Relaxed surfaces of BiIr2O6 (P-31m)

Miller indices refer to the conventional cell with roughly a = 5.3 Å, c = 4.8 Å. A slab's termination, or an adsorbate's site, needn't be the most stable one. Unless it was free, the lattice is the bulk crystal's, which may come from another functional.

A (0001) slab (8 Bi, 16 Ir and 48 O atoms), relaxed in r2SCAN+rVV10:
72
Lattice="5.2645 0 0 0 9.1184 0 0 0 33.4604" pbc="T T F"
Bi 0.034 0 7.575
O 3.385 0 8.482
O 0.98 1.668 8.471
O 0.98 7.451 8.471
O 3.637 2.819 8.625
O 0.614 4.559 8.631
O 3.637 6.3 8.625
Ir 2.651 1.529 9.622
Ir 0.011 3.057 9.605
Ir 0.011 6.061 9.605
Ir 2.651 7.59 9.622
O 1.852 0 10.579
O 4.349 1.592 10.634
O 4.349 7.526 10.634
O 1.637 2.807 10.708
O 4.649 4.559 10.729
O 1.637 6.312 10.708
Bi 5.255 0 11.996
Bi 2.641 4.559 11.964
O 3.294 0 13.273
O 0.972 1.707 13.312
O 3.595 2.923 13.313
O 0.745 4.559 13.344
O 3.595 6.196 13.313
O 0.972 7.412 13.312
Ir 2.632 1.526 14.35
Ir 2.632 7.593 14.35
Ir 0.004 3.046 14.373
Ir 0.004 6.072 14.373
O 1.942 0 15.39
O 4.296 1.673 15.406
O 1.668 2.878 15.428
O 4.566 4.559 15.445
O 1.668 6.241 15.428
O 4.296 7.446 15.406
Bi 0 0 16.732
Bi 2.632 4.559 16.73
O 3.331 0 18.016
O 0.964 1.682 18.033
O 0.964 7.437 18.033
O 3.6 2.886 18.054
O 0.69 4.559 18.071
O 3.6 6.232 18.054
Ir 2.628 1.513 19.088
Ir 0 3.033 19.111
Ir 0 6.085 19.111
Ir 2.628 7.606 19.088
O 1.887 0 20.117
O 4.302 1.637 20.148
O 1.66 2.853 20.148
O 1.66 6.266 20.148
O 4.302 7.482 20.148
O 4.602 4.559 20.187
Bi 5.256 0 21.498
Bi 2.641 4.559 21.466
O 3.247 0 22.731
O 0.995 1.753 22.751
O 3.547 2.967 22.827
O 3.547 6.151 22.827
O 0.995 7.365 22.751
O 0.78 4.559 22.881
Ir 5.245 3.031 23.839
Ir 5.245 6.088 23.839
Ir 2.621 1.502 23.855
Ir 2.621 7.616 23.855
O 2.018 0 24.829
O 4.259 1.74 24.835
O 4.259 7.379 24.835
O 1.652 2.891 24.99
O 4.511 4.559 24.978
O 1.652 6.227 24.99
Bi 2.598 4.559 25.885

A (0001) slab (4 Bi, 8 Ir and 24 O atoms, net moment 0.1 μB), relaxed in r2SCAN+rVV10 with the first 18 atoms held:
36
Lattice="5.2645 0 0 -2.6323 4.5592 0 0 0 32.1384" pbc="T T F"
O 3.332 0 11.98
O 0.966 1.673 11.98
O -1.666 2.886 11.98
Ir 2.632 1.52 13.033
Ir 0 3.039 13.033
O 1.932 0 14.086
O -0.966 1.673 14.086
O 1.666 2.886 14.086
Bi 0 0 15.408
O 3.332 0 16.73
O 0.966 1.673 16.73
O -1.666 2.886 16.73
Ir 2.632 1.52 17.783
Ir 0 3.039 17.783
O 1.932 0 18.836
O -0.966 1.673 18.836
O 1.666 2.886 18.836
Bi 0 0 20.158
O 3.246 0 7.319
O 1.009 1.748 7.319
O -1.623 2.811 7.319
Ir 2.632 1.52 8.275
Ir 0 3.039 8.275
O 1.975 0 9.39
O -0.988 1.71 9.39
O 1.645 2.849 9.39
Bi 0 0 10.619
O 3.405 0 21.574
O 0.93 1.611 21.574
O -1.702 2.949 21.574
Ir 2.632 1.52 22.562
Ir 0 3.039 22.562
O 1.93 0 23.734
O -0.965 1.671 23.734
O 1.667 2.888 23.734
Bi 0 0 24.603

A (0001) slab (12 Bi, 24 Ir and 72 O atoms), relaxed in r2SCAN+rVV10 with the first 38 atoms held:
108
Lattice="5.2645 0 0 0 9.1184 0 0 0 42.9606" pbc="T T F"
Bi 0 0 16.73
Bi 2.632 4.559 16.73
O 3.332 0 18.052
O 0.966 1.673 18.052
O 3.598 2.886 18.052
O 0.7 4.559 18.052
O 3.598 6.233 18.052
O 0.966 7.445 18.052
Ir 2.632 1.52 19.105
Ir 0 3.039 19.105
Ir 0 6.079 19.105
Ir 2.632 7.599 19.105
O 1.932 0 20.158
O 4.298 1.673 20.158
O 1.666 2.886 20.158
O 4.565 4.559 20.158
O 1.666 6.233 20.158
O 4.298 7.445 20.158
Bi 0 0 21.48
Bi 2.632 4.559 21.48
O 3.332 0 22.802
O 0.966 1.673 22.802
O 3.598 2.886 22.802
O 0.7 4.559 22.802
O 3.598 6.233 22.802
O 0.966 7.445 22.802
Ir 2.632 1.52 23.855
Ir 0 3.039 23.855
Ir 0 6.079 23.855
Ir 2.632 7.599 23.855
O 1.932 0 24.908
O 4.298 1.673 24.908
O 1.666 2.886 24.908
O 4.565 4.559 24.908
O 1.666 6.233 24.908
O 4.298 7.445 24.908
Bi 0 0 26.23
Bi 2.632 4.559 26.23
Bi 0.03 0 7.574
O 3.381 0 8.48
O 0.976 1.668 8.469
O 0.976 7.451 8.469
O 3.632 2.821 8.625
O 0.61 4.559 8.63
O 3.632 6.297 8.625
Ir 2.647 1.529 9.621
Ir 0.007 3.057 9.604
Ir 0.007 6.062 9.604
Ir 2.647 7.59 9.621
O 1.849 0 10.579
O 4.345 1.592 10.631
O 4.345 7.526 10.631
O 1.633 2.807 10.709
O 4.645 4.559 10.728
O 1.633 6.312 10.709
Bi 5.253 0 11.996
Bi 2.636 4.559 11.96
O 3.293 0 13.277
O 0.968 1.701 13.316
O 3.592 2.921 13.314
O 0.744 4.559 13.344
O 3.592 6.198 13.314
O 0.968 7.418 13.316
Ir 2.63 1.525 14.352
Ir 0.002 3.046 14.372
Ir 0.002 6.073 14.372
Ir 2.63 7.593 14.352
O 1.937 0 15.399
O 4.296 1.671 15.409
O 1.665 2.875 15.431
O 4.57 4.559 15.441
O 1.665 6.244 15.431
O 4.296 7.447 15.409
O 3.327 0 27.519
O 0.968 1.684 27.53
O 0.968 7.434 27.53
O 3.601 2.888 27.551
O 0.695 4.559 27.561
O 3.601 6.23 27.551
Ir 2.63 1.514 28.588
Ir 0.002 3.034 28.608
Ir 0.002 6.084 28.608
Ir 2.63 7.605 28.588
O 1.888 0 29.616
O 4.304 1.639 29.646
O 1.664 2.859 29.644
O 1.664 6.26 29.644
O 4.304 7.48 29.646
O 4.603 4.559 29.683
Bi 5.26 0 31
Bi 2.644 4.559 30.964
O 3.252 0 32.232
O 0.999 1.753 32.251
O 3.551 2.967 32.329
O 3.551 6.151 32.329
O 0.999 7.366 32.251
O 0.784 4.559 32.381
Ir 5.25 3.031 33.339
Ir 5.25 6.088 33.339
Ir 2.625 1.502 33.356
Ir 2.625 7.616 33.356
O 2.022 0 34.329
O 4.265 1.738 34.335
O 4.265 7.38 34.335
O 1.657 2.892 34.491
O 4.515 4.559 34.48
O 1.657 6.227 34.491
Bi 2.602 4.559 35.386
